Relaxed structures from a DFT study of interstitial H near the interface of amorphous HfO2 on amorphous InGaZn4O7

They can include metastable forms and reference structures, such as a clean host or a free molecule. Learned potentials proposed many of the starting structures, and made any amorphous part.

A periodic cell (Ga22HHf80In22O314Zn88, charge +1), relaxed in HSE06:
527
Lattice="11 11 0 -11 11 0 0 0 26.5684" pbc="T T T"
O -6.583 8.614 0.063
O 4.378 8.612 0.15
O -0.044 7.101 0.542
O 2.939 6.486 0.649
O 2.951 17.483 0.635
O -0.054 18.111 0.557
O -4.186 8.964 0.84
In 1.481 13.523 0.845
In 1.421 2.517 0.859
O 6.751 8.948 0.933
O -1.251 9.478 0.882
O -1.302 20.486 0.895
Zn 0.179 10.789 1.046
Zn 0.134 21.782 1.042
Zn -3.649 7.08 1.081
Zn -3.667 18.091 1.107
Zn -4.821 12.63 1.186
O -4.837 5.542 1.311
Zn -8.142 8.397 1.344
O -4.868 16.52 1.319
Zn 2.844 8.374 1.448
O -9.12 10.003 1.408
Zn 5.878 12.792 1.439
O 1.281 4.479 1.466
O 1.862 9.971 1.524
O -5.828 10.962 1.483
O 5.158 10.972 1.522
O 1.302 15.485 1.463
In -2.96 10.45 1.582
In 7.962 10.493 1.582
H -6.102 14.277 1.553
Zn 4.403 17.01 1.939
O -0.163 1.573 2.026
Zn 4.397 6.077 1.968
O -0.124 12.587 2.014
Zn -7.665 11.106 2.122
Zn -0.819 7.886 2.182
Zn 3.321 11.075 2.18
Zn -0.843 18.905 2.193
O -3.157 12.392 2.316
O 7.789 12.42 2.295
Zn -5.443 9.157 2.404
O -5.704 14.164 2.448
Zn 5.512 9.14 2.519
O -8.391 12.896 2.483
O 2.627 12.88 2.478
O 5.366 14.25 2.58
O -2.128 4.108 2.703
Zn -4.105 4.371 2.71
O -2.139 15.095 2.678
Zn -4.101 15.371 2.674
Ga -1.73 2.346 2.779
O -2.573 7.229 2.768
O -6.758 7.845 2.788
Ga -1.676 13.35 2.767
O -2.583 18.211 2.783
O 4.2 7.802 2.905
Zn 1.452 5.171 3.207
Zn 1.478 16.186 3.215
O -3.947 9.926 3.531
O 3.467 5.373 3.601
O 7.04 9.937 3.583
O 3.453 16.473 3.625
Zn 0.947 1.834 3.719
O 0.1 6.5 3.667
Zn 1 12.847 3.723
O 0.103 17.492 3.676
In -7.335 14.204 3.812
In 3.731 14.227 3.754
O -0.755 9.16 3.923
O -0.74 20.151 3.932
O -7.042 10.614 3.989
O 3.977 10.577 4.028
In -1.981 5.696 4.13
In -1.98 16.68 4.126
O 1.664 3.532 4.442
Zn -2.79 8.654 4.414
Zn 8.202 8.65 4.434
Zn -5.227 11.187 4.354
Zn 5.775 11.2 4.424
O 1.729 14.543 4.436
O -1.067 1.862 4.511
O -1.029 12.872 4.497
Ga 3.695 18.151 4.486
O -3.936 4.884 4.631
Ga 3.581 7.013 4.636
O 2.169 8.346 4.593
O -3.978 15.853 4.567
O 2.201 19.349 4.614
Zn -0.852 10.934 4.726
Zn 10.117 10.923 4.738
Ga 0.387 7.946 4.784
Ga 0.408 18.931 4.791
O -5.975 13.12 4.985
O 5.012 13.078 5.046
O -9.739 11.313 5.097
O 1.27 11.299 5.098
Ga 2.727 10.019 5.18
Ga -8.271 10.054 5.168
Zn 6.354 14.37 5.514
Zn -4.608 14.364 5.556
O -2.734 7.189 5.668
O -5.945 7.429 5.666
O 5.019 7.378 5.719
O -2.76 18.155 5.663
Zn 1.007 4.697 5.918
O -0.986 4.958 5.866
Zn 1.003 15.657 5.933
O -1.003 15.931 5.856
Zn -1.456 3.054 6.108
Zn -4.501 6.154 6.092
O -2.11 10.425 6.104
O 8.877 10.408 6.124
Zn -1.433 14.031 6.11
Zn -4.508 17.141 6.067
O 2.379 6.079 6.209
O -4.988 10.888 6.337
O 5.986 10.831 6.409
O 2.254 17.03 6.426
O 0.078 7.927 6.588
O 0.027 18.923 6.577
Ga 1.172 1.36 6.652
Zn -6.339 12.32 6.737
Ga 1.187 12.326 6.663
O -3.23 13.422 6.736
O 7.751 13.416 6.748
Zn 5.303 8.948 6.842
Zn -5.659 9.014 6.76
Zn 4.669 12.308 6.78
O 0.437 2.999 6.932
O 3.26 9.485 6.901
O -7.646 9.612 6.867
Ga -3.321 11.517 6.936
O 0.449 13.964 6.936
O -5.646 15.515 6.895
O 5.344 15.53 6.907
Ga 7.66 11.498 6.956
In -1.558 6.568 7.326
In -1.566 17.554 7.324
Zn -0.836 9.566 7.351
O 2.854 12.109 7.408
O -8.155 12.191 7.397
Zn -0.837 20.564 7.378
Zn 3.704 5.332 7.474
Zn 2.004 7.685 7.55
Zn 3.673 16.277 7.507
O 0.115 0.29 7.712
O 0.11 11.276 7.722
Zn 1.86 18.533 7.666
O -3.382 5.537 7.998
O -3.381 16.529 8.003
O 6.276 8.335 8.432
O -4.684 8.357 8.356
In 6.566 14.669 8.439
Ga -8.335 10.463 8.455
Ga 2.666 10.452 8.503
O -5.766 13.043 8.48
O 5.241 13.022 8.515
In -4.448 14.696 8.466
Zn 0.632 3.9 8.724
O -0.332 5.585 8.735
O -1.649 8.397 8.73
O -3.326 11.267 8.742
Zn 0.645 14.891 8.729
O -0.309 16.589 8.723
O 3.484 6.887 8.773
O 7.692 11.255 8.761
O -1.625 19.39 8.761
O 1.458 20.082 8.819
O 2.594 4.167 8.914
O 1.46 9.087 8.88
O 2.606 15.133 8.938
O 3.481 17.89 8.899
Zn 3.325 13.35 9.228
Zn -7.69 13.369 9.192
Ga 0.253 0.929 9.441
Zn -6.385 8.358 9.471
Ga 0.248 11.925 9.45
In -4.263 6.463 9.625
O 4.189 10.244 9.638
O -6.81 10.261 9.597
Zn 5.747 11.521 9.622
Zn -5.268 11.555 9.594
In -4.254 17.508 9.617
Zn 4.565 8.309 9.683
O -0.304 2.596 9.819
In -3.337 9.357 9.801
In 7.705 9.352 9.839
O -8.948 11.766 9.816
O 2.049 11.792 9.831
O -0.317 13.594 9.815
O 5.359 15.898 10.045
O -5.642 15.943 10.056
In -0.13 8.94 10.244
In -0.064 19.953 10.296
In 3.302 5.554 10.428
O -0.901 10.882 10.374
O 10.126 10.892 10.391
Zn -2.753 12.36 10.437
Zn 8.271 12.367 10.433
O -3.653 14.131 10.419
O 7.382 14.135 10.407
Ga -0.729 5.931 10.467
In 3.312 16.502 10.474
Ga -0.712 16.938 10.458
O -2.571 6.118 10.89
O -4.946 7.991 10.857
O 6.225 8.051 10.941
O -2.556 17.125 10.867
O -6.949 13.127 11.035
O 0.55 18.134 11.042
O 0.471 7.167 11.083
O -4.12 11.002 11.083
O 6.931 11.014 11.108
O 4.083 13.102 11.058
Zn -5.448 14.374 11.38
Zn 5.585 14.35 11.374
O -2.095 8.884 11.476
In -7.66 10.995 11.528
O -2.008 19.878 11.503
Zn -2.555 4.271 11.642
O 3.734 7.326 11.587
In 3.337 11.022 11.554
Zn -2.569 15.284 11.627
O -0.536 4.57 11.714
O -0.569 15.572 11.707
Zn -0.235 2.632 11.775
Zn -0.233 13.642 11.771
O -9.392 9.818 11.931
O 1.586 9.917 11.979
O 2.418 4.719 12.15
Zn 2.02 8.054 12.105
O 2.303 15.615 12.095
O 3.716 17.904 12.102
Zn -1.556 10.626 12.236
Zn 2.058 18.962 12.165
Zn 9.438 10.637 12.251
O -1.918 12.604 12.286
O 9.091 12.617 12.309
Zn -8.251 13.708 12.399
Zn 2.757 13.695 12.424
Zn -2.729 18.403 12.523
Zn -2.683 7.397 12.551
Ga -5.828 7.951 12.578
Ga 5.167 8.022 12.592
O -6.287 9.734 12.578
O 4.745 9.825 12.632
Zn -4.629 10.787 12.938
O 1.038 1.857 12.968
Zn 6.414 10.826 12.959
O 1.018 12.887 12.993
Zn 0.579 5.492 13.076
Zn 0.567 16.45 13.071
O -5.851 15.002 13.205
O 5.157 15.027 13.174
O -4.444 7.041 13.423
O 6.514 7.018 13.418
O -7.244 11.938 13.447
O 3.701 12.002 13.476
O -2.798 4.12 13.566
O -2.812 15.103 13.552
Zn 3.499 16.144 13.624
O 1.464 7.162 13.724
Zn -9.94 10.864 13.689
Zn 1.049 10.903 13.714
Zn 3.487 4.979 13.805
O -4.45 12.612 13.8
O 6.56 12.645 13.804
O 1.378 18.133 13.773
O -1.415 6.674 13.876
O -0.794 9.981 13.875
Ga -2.726 13.275 13.853
Ga 8.289 13.293 13.882
O -1.48 17.675 13.882
O -0.789 20.991 13.895
Zn -4.495 5.099 13.977
Zn -4.495 16.089 13.97
Zn -0.221 8.139 14.308
O -3.833 9.602 14.291
O 7.184 9.586 14.279
Zn -0.273 19.124 14.325
O 2.938 3.146 14.423
O 2.967 14.25 14.434
O -0.053 4.293 14.634
O 4.502 8.158 14.637
Zn -6.915 10.256 14.601
Zn 4.07 10.304 14.6
O -0.066 15.29 14.645
O -6.478 8.21 14.731
Hf -6.183 13.208 14.7
Hf 4.815 13.267 14.682
O -8.805 9.733 14.89
O 2.202 9.754 14.924
Hf 1.101 2.679 15
Hf 1.148 13.722 14.992
O -1.705 12.527 15.181
O 9.334 12.557 15.201
Hf -1.723 16.272 15.345
Hf -1.707 5.274 15.35
Hf 2.584 7.724 15.41
Hf -2.252 10.331 15.377
Hf 8.748 10.329 15.384
O 3.11 16.782 15.446
Hf 2.569 18.729 15.414
O 3.06 5.752 15.515
Hf 6.516 7.844 15.511
Hf -4.487 7.856 15.528
O -3.719 5.91 15.614
O -10.032 11.84 15.591
O 0.976 11.887 15.61
O -3.736 16.894 15.612
O -6.22 11.675 16.031
O 4.774 11.71 16.015
O 5.125 14.794 16.044
O 0.647 7.921 16.124
O -2.52 8.353 16.112
O -5.933 14.764 16.056
O -2.533 19.35 16.117
O -2.792 3.778 16.244
O -2.808 14.77 16.232
O 0.636 18.969 16.155
O 7.538 11.482 16.534
O -0.728 9.996 16.604
O -3.446 11.45 16.578
O -0.767 21.005 16.649
O 1.811 3.292 16.815
O 1.83 14.335 16.826
Hf -9.699 10.267 16.865
Hf 1.322 10.291 16.867
O -5.61 6.565 17.017
O 5.396 6.578 17.01
O -5.119 9.096 17.022
O 5.845 9.117 16.959
O -1.176 6.028 17.141
Hf 3.392 15.645 17.115
O -1.18 17.031 17.131
Hf 3.367 4.605 17.187
O 2.909 8.747 17.19
O -8.106 8.762 17.189
Hf -2.258 13.077 17.212
Hf 8.734 13.078 17.237
Hf -4.4 4.724 17.372
Hf -0.89 8.041 17.447
Hf -4.406 15.706 17.372
Hf -0.907 19.034 17.472
Hf -5.144 11.057 17.682
Hf 5.851 11.077 17.652
O -0.744 3.506 18.063
O -9.065 11.685 18.079
O 1.95 11.708 18.083
O -0.756 14.507 18.06
Hf -6.53 7.922 18.181
Hf 4.49 7.923 18.18
O -0.846 1.037 18.31
O -0.855 12.024 18.296
O -3.758 13.83 18.322
O 7.248 13.879 18.336
O 2.975 17.221 18.322
O 3.006 6.22 18.369
Hf 0.905 2.286 18.525
Hf 0.908 13.308 18.513
O -6.103 15.245 18.521
O 4.885 15.265 18.496
O 0.349 9.378 18.624
O -3.322 16.783 18.738
O 0.324 20.387 18.654
O -3.311 5.836 18.765
O -2.228 8.648 18.917
O -2.257 19.659 18.922
O -6.275 9.869 18.974
O 4.755 9.874 18.959
O -3.524 11.246 19.041
O 7.506 11.297 18.994
O 2.338 3.79 19.197
Hf -1.429 5.086 19.192
O -5.904 12.47 19.233
O 5.092 12.483 19.2
O 2.315 14.791 19.23
Hf -1.453 16.091 19.189
O 0.326 6.847 19.348
O 0.296 17.849 19.339
Hf -1.646 10.597 19.565
Hf 9.363 10.597 19.571
O -5.382 7.39 19.819
O 5.643 7.43 19.842
Hf 1.859 5.665 20.101
Hf -6.811 14.205 20.108
Hf 4.186 14.221 20.078
Hf 1.845 16.67 20.081
Hf -3.339 7.613 20.233
Hf 7.666 7.694 20.314
Hf -3.798 12.962 20.311
Hf 7.208 12.976 20.315
O -2.342 3.617 20.38
Hf 1.066 8.75 20.36
O -2.358 14.613 20.377
Hf 1.067 19.759 20.377
O 0.644 1.981 20.532
Hf 4.353 10.962 20.544
O 0.623 12.985 20.514
O -8.596 10.291 20.598
O 2.397 10.293 20.567
Hf -6.635 10.945 20.576
O 2.747 18.555 20.628
O -0.043 4.651 20.726
O 2.746 7.557 20.668
O -0.065 15.663 20.733
O -2.022 12.107 20.848
O -1.994 6.376 20.92
O 8.982 12.105 20.852
O -2.023 17.39 20.937
O -0.129 10.319 21.036
O -5.102 14.384 21.127
O 5.895 14.401 21.102
O -0.119 21.329 21.063
O 3.568 4.957 21.205
O -7.659 12.643 21.202
O 3.328 12.653 21.166
O 3.573 15.993 21.19
O -2.648 9.488 21.285
O 8.359 9.504 21.288
O 6.155 11.506 21.42
O -4.832 11.496 21.457
Hf -0.984 2.713 21.571
Hf -0.989 13.724 21.564
Hf -6.309 7.338 21.658
Hf 4.694 7.387 21.675
Hf 1.58 11.705 21.826
O -6.242 9.396 21.873
O 4.703 9.443 21.897
Hf -9.408 11.7 21.865
O -4.262 7.901 22.111
O -0.043 7.964 22.059
O -0.041 18.981 22.074
O 6.706 7.994 22.173
O 1.402 5.916 22.32
O 1.399 16.931 22.316
Hf -0.773 5.872 22.455
Hf -0.771 16.879 22.459
O 5.754 5.879 22.64
Hf -4.321 9.946 22.625
O -5.281 5.855 22.672
Hf 6.574 10.049 22.732
O -3.137 13.521 22.68
O 7.846 13.512 22.669
Hf -1.078 9.835 22.847
O -0.156 12.142 22.942
Hf -1.117 20.857 22.854
O -0.151 1.142 22.956
O 1.744 3.243 22.987
O -9.365 9.73 23.04
O 1.575 9.722 23
O 1.733 14.242 22.958
Hf 6.535 15.042 22.965
Hf -4.459 15.063 22.968
Hf 2.952 15.664 23.132
O -0.697 3.925 23.193
Hf 2.957 4.672 23.152
O -0.699 14.932 23.192
O -2.726 5.468 23.416
O 3.568 7.267 23.361
Hf 1.543 7.697 23.443
O 3.563 18.284 23.358
O -2.728 16.472 23.45
Hf 1.534 18.709 23.466
O -2.708 10.846 23.559
O 8.278 10.873 23.562
O 4.615 14.462 23.624
O -6.374 14.493 23.675
O -2.151 8.245 23.771
O -8.62 11.996 23.818
O 2.373 11.977 23.767
O -2.162 19.259 23.793
Hf -3.877 7.05 24.084
Hf -3.885 18.08 24.09
O 5.728 11.58 24.226
O -5.274 11.687 24.336
O -4.883 8.912 24.443
Hf 0.536 2.462 24.497
O -0.024 6.714 24.472
O 6.039 8.883 24.512
Hf 0.54 13.465 24.485
O -0.037 17.715 24.485
Hf -3.221 12.494 24.589
Hf 7.753 12.492 24.657
O -0.228 9.666 24.755
O -0.223 20.663 24.753
Zn -1.869 4.126 24.883
O 2.467 5.678 24.864
Hf -6.952 12.897 24.899
Hf 4.059 12.871 24.85
Zn -1.859 15.132 24.887
O 2.461 16.66 24.852
Hf -9.158 10.427 25.032
Hf 1.833 10.434 24.985
O -3.831 14.549 24.965
O 7.175 14.564 24.96
O -1.465 2.092 25.104
O -1.454 13.102 25.105
O 5.596 6.146 25.249
O -5.39 6.122 25.259
O 2.155 8.419 25.255
O 2.141 19.398 25.29
Hf -7.093 7.135 25.445
Hf 3.897 7.178 25.469
O 2.381 2.915 25.628
Hf -1.14 8.075 25.632
O 2.398 13.893 25.586
Hf -1.152 19.09 25.649
O -0.027 4.101 25.737
O 3.66 11.013 25.749
O -0.007 15.102 25.734
O -7.327 11.03 25.775
O -2.792 6.964 25.892
O -2.816 17.992 25.915
Hf -5.421 10.174 26.008
O 0.823 11.88 26.044
O 0.802 0.887 26.052
Hf 5.551 10.172 26.074
Zn -5.078 15.453 26.183
O 7.284 11.356 26.309
Zn 5.91 15.389 26.258
Hf 1.09 5.629 26.389
O -3.714 11.448 26.363
O 5.114 13.588 26.37
Hf 1.086 16.644 26.391
O -5.958 13.705 26.507
